Relaxed surfaces of Zr9Be8Si8PbBi (P-3m1)

Miller indices refer to the conventional cell with roughly a = 3.7 Å, c = 73.6 Å. A slab's termination, or an adsorbate's site, needn't be the most stable one. Unless it was free, the lattice is the bulk crystal's, which may come from another functional.

A (0001) slab (16 Be, 2 Bi, 2 Pb, 16 Si and 18 Zr atoms), relaxed in r2SCAN:
54
Lattice="3.7114 0 0 -1.8557 3.2141 0 0 0 84.9938" pbc="T T F"
Bi 1.856 1.071 7.463
Zr 0 0 9.873
Be 1.856 1.071 11.632
Si 0 2.143 11.594
Zr 0 0 13.436
Be 0 2.143 15.245
Si 1.856 1.071 15.252
Zr 0 0 17.069
Be 1.856 1.071 18.887
Si 0 2.143 18.882
Zr 0 0 20.699
Si 1.856 1.071 22.516
Be 0 2.143 22.514
Zr 0 0 24.332
Be 1.856 1.071 26.148
Si 0 2.143 26.148
Zr 0 0 27.963
Si 1.856 1.071 29.779
Be 0 2.143 29.776
Zr 0 0 31.593
Be 1.856 1.071 33.407
Si 0 2.143 33.41
Zr 0 0 35.223
Si 1.856 1.071 37.045
Be 0 2.143 37.044
Zr 0 0 38.75
Pb 0 2.143 41.164
Pb 1.856 1.071 43.829
Zr 0 0 46.244
Si 0 2.143 47.948
Be 1.856 1.071 47.95
Zr 0 0 49.771
Si 1.856 1.071 51.584
Be 0 2.143 51.586
Zr 0 0 53.4
Be 1.856 1.071 55.218
Si 0 2.143 55.215
Zr 0 0 57.031
Si 1.856 1.071 58.846
Be 0 2.143 58.845
Zr 0 0 60.662
Be 1.856 1.071 62.479
Si 0 2.143 62.478
Zr 0 0 64.295
Si 1.856 1.071 66.111
Be 0 2.143 66.106
Zr 0 0 67.925
Be 1.856 1.071 69.748
Si 0 2.143 69.742
Zr 0 0 71.558
Si 1.856 1.071 73.4
Be 0 2.143 73.362
Zr 0 0 75.121
Bi 0 2.143 77.531

A (10-15) slab (64 Be, 8 Bi, 8 Pb, 64 Si and 72 Zr atoms), relaxed in r2SCAN with the first 75 atoms held:
216
Lattice="3.7114 0 0 1.8557 75.4241 0 0 0 27.5461" pbc="T T F"
Be 1.856 4.731 11.606
Be 3.711 19.596 11.558
Si 3.711 41.761 12.006
Si 1.856 56.636 11.96
Bi 3.711 72.019 12.025
Si 3.711 12.043 12.104
Si 1.856 26.919 12.059
Zr 3.711 32.361 12.149
Zr 1.856 47.31 12.119
Zr 3.711 62.187 12.074
Zr 1.856 17.594 12.218
Pb 1.856 37.513 12.176
Si 3.711 52.862 12.233
Si 1.856 67.76 12.193
Zr 3.711 2.785 12.278
Si 3.711 23.142 12.331
Si 1.856 8.269 12.378
Be 1.856 60.18 12.733
Be 1.856 30.47 12.833
Be 3.711 45.314 12.78
Zr 3.711 65.733 12.847
Be 3.711 15.59 12.878
Zr 1.856 50.86 12.893
Zr 3.711 6.267 13.038
Zr 1.856 21.14 12.991
Be 3.711 56.41 13.007
Be 3.711 26.686 13.104
Be 1.856 41.53 13.052
Be 1.856 11.82 13.152
Si 1.856 63.731 13.507
Si 3.711 48.858 13.553
Zr 3.711 69.215 13.607
Si 1.856 4.24 13.692
Si 3.711 19.138 13.651
Pb 1.856 34.487 13.709
Zr 3.711 39.638 13.736
Zr 1.856 54.406 13.667
Zr 3.711 9.812 13.811
Zr 1.856 24.69 13.765
Si 1.856 45.081 13.826
Si 3.711 59.957 13.781
Si 1.856 15.364 13.925
Si 3.711 30.239 13.879
Bi 1.856 75.405 13.86
Be 3.711 52.404 14.327
Be 1.856 67.268 14.279
Be 3.711 22.683 14.424
Zr 1.856 57.954 14.44
Be 1.856 7.806 14.47
Zr 1.856 28.231 14.538
Zr 3.711 43.084 14.487
Zr 3.711 13.361 14.585
Be 1.856 48.632 14.601
Be 3.711 63.509 14.555
Be 3.711 4.047 14.746
Be 1.856 18.911 14.698
Si 1.856 41.076 15.146
Si 3.711 55.951 15.1
Si 1.856 11.358 15.244
Si 3.711 26.234 15.199
Zr 1.856 61.503 15.214
Bi 1.856 71.335 15.165
Zr 1.856 31.677 15.289
Pb 3.711 36.828 15.316
Zr 3.711 46.626 15.26
Si 3.711 67.075 15.333
Zr 1.856 2.1 15.418
Zr 3.711 16.909 15.358
Si 1.856 52.177 15.374
Si 3.711 7.584 15.518
Si 1.856 22.457 15.472
Be 1.856 44.629 15.921
Be 3.711 59.495 15.873
Be 1.856 14.905 16.018
Be 3.711 29.785 15.973
Si 1.856 46.49 7.55
Si 3.711 61.271 7.497
Si 1.856 16.778 7.644
Si 3.711 31.426 7.576
Zr 3.711 11.106 7.723
Bi 1.856 71.125 7.834
Be 1.856 68.701 7.975
Be 1.856 9.333 8.088
Be 1.856 50.016 8.239
Be 3.711 54.769 8.185
Be 3.711 64.969 8.218
Be 1.856 20.299 8.341
Be 3.711 25.002 8.288
Zr 3.711 44.559 8.296
Zr 1.856 59.331 8.253
Bi 3.711 1.175 8.378
Zr 3.711 14.879 8.391
Zr 1.856 29.522 8.351
Be 3.711 5.5 8.462
Si 3.711 57.182 8.621
Si 3.711 27.399 8.729
Si 1.856 12.794 8.81
Si 1.856 42.524 8.757
Si 1.856 53.702 8.944
Zr 1.856 62.805 8.936
Si 3.711 68.177 8.889
Si 1.856 23.951 9.043
Zr 1.856 32.829 8.951
Zr 3.711 47.985 9.014
Si 3.711 8.781 9.058
Zr 3.711 18.271 9.111
Zr 1.856 3.459 9.292
Pb 3.711 38.035 9.53
Be 3.711 60.854 9.605
Be 3.711 31.052 9.701
Be 1.856 46.044 9.66
Be 1.856 16.343 9.759
Be 3.711 42.225 9.83
Zr 3.711 51.579 9.753
Be 1.856 57.117 9.832
Zr 1.856 66.371 9.792
Zr 3.711 21.851 9.855
Be 1.856 27.334 9.931
Zr 1.856 6.923 10
Be 3.711 12.524 9.981
Si 3.711 64.372 10.322
Pb 3.711 35.016 10.352
Si 1.856 49.569 10.37
Si 1.856 19.847 10.471
Si 3.711 4.956 10.559
Zr 1.856 10.514 10.635
Zr 1.856 40.366 10.595
Zr 1.856 69.943 10.583
Si 3.711 45.787 10.705
Zr 3.711 55.105 10.659
Si 1.856 60.628 10.652
Si 3.711 16.068 10.802
Zr 3.711 25.373 10.767
Si 1.856 30.861 10.753
Bi 1.856 0.507 10.979
Be 1.856 53.13 11.1
Be 3.711 67.974 11.082
Be 1.856 23.398 11.202
Be 3.711 8.497 11.281
Zr 3.711 58.605 11.273
Zr 1.856 14.05 11.424
Zr 3.711 28.859 11.374
Zr 1.856 43.788 11.351
Be 1.856 64.17 11.413
Be 3.711 49.342 11.454
Zr 1.856 65.043 16.005
Zr 3.711 50.18 16.058
Zr 1.856 5.649 16.197
Zr 3.711 20.45 16.151
Be 3.711 40.874 16.246
Be 1.856 55.726 16.201
Be 1.856 25.996 16.296
Be 3.711 11.11 16.374
Pb 3.711 33.86 16.609
Si 3.711 63.025 16.634
Si 1.856 48.157 16.678
Si 3.711 3.632 16.819
Zr 1.856 9.133 16.809
Si 1.856 18.434 16.775
Zr 3.711 53.715 16.848
Zr 1.856 68.479 16.772
Zr 3.711 23.981 16.94
Zr 1.856 39.019 16.946
Si 1.856 29.52 17.021
Si 3.711 44.442 17.002
Si 1.856 59.302 16.958
Si 3.711 14.656 17.105
Bi 3.711 74.956 17.202
Be 3.711 66.533 17.44
Zr 1.856 42.471 17.519
Be 1.856 51.709 17.497
Zr 3.711 57.32 17.491
Be 3.711 7.164 17.638
Be 1.856 21.974 17.594
Zr 3.711 27.571 17.591
Zr 1.856 12.653 17.719
Be 3.711 47.892 17.725
Be 1.856 62.774 17.68
Be 3.711 18.156 17.818
Be 1.856 3.489 17.884
Bi 3.711 70.808 17.968
Zr 3.711 60.838 18.345
Zr 3.711 30.934 18.366
Pb 1.856 36.143 18.442
Zr 1.856 45.964 18.388
Si 1.856 55.453 18.423
Si 3.711 10.554 18.53
Zr 1.856 16.23 18.466
Si 1.856 25.699 18.515
Si 3.711 40.633 18.476
Zr 3.711 1.64 18.598
Si 3.711 51.439 18.668
Si 1.856 66.335 18.668
Si 1.856 7.111 18.842
Si 3.711 21.701 18.762
Zr 3.711 64.252 19.042
Be 1.856 29.059 19.142
Be 3.711 43.811 19.101
Zr 1.856 49.358 19.085
Be 1.856 58.712 19.06
Zr 3.711 4.998 19.222
Be 3.711 14.199 19.232
Zr 1.856 19.62 19.188
Be 1.856 9.507 19.286
Pb 1.856 33.168 19.309
Zr 3.711 68.22 19.34
Be 3.711 54.896 19.395
Be 3.711 25.15 19.486
Be 1.856 40.011 19.458
Zr 3.711 38.248 19.632
Si 3.711 47.459 19.839
Zr 1.856 53.125 19.755
Si 1.856 62.35 19.794
Si 3.711 17.722 19.933
Zr 1.856 23.379 19.857
Si 1.856 3.082 19.995
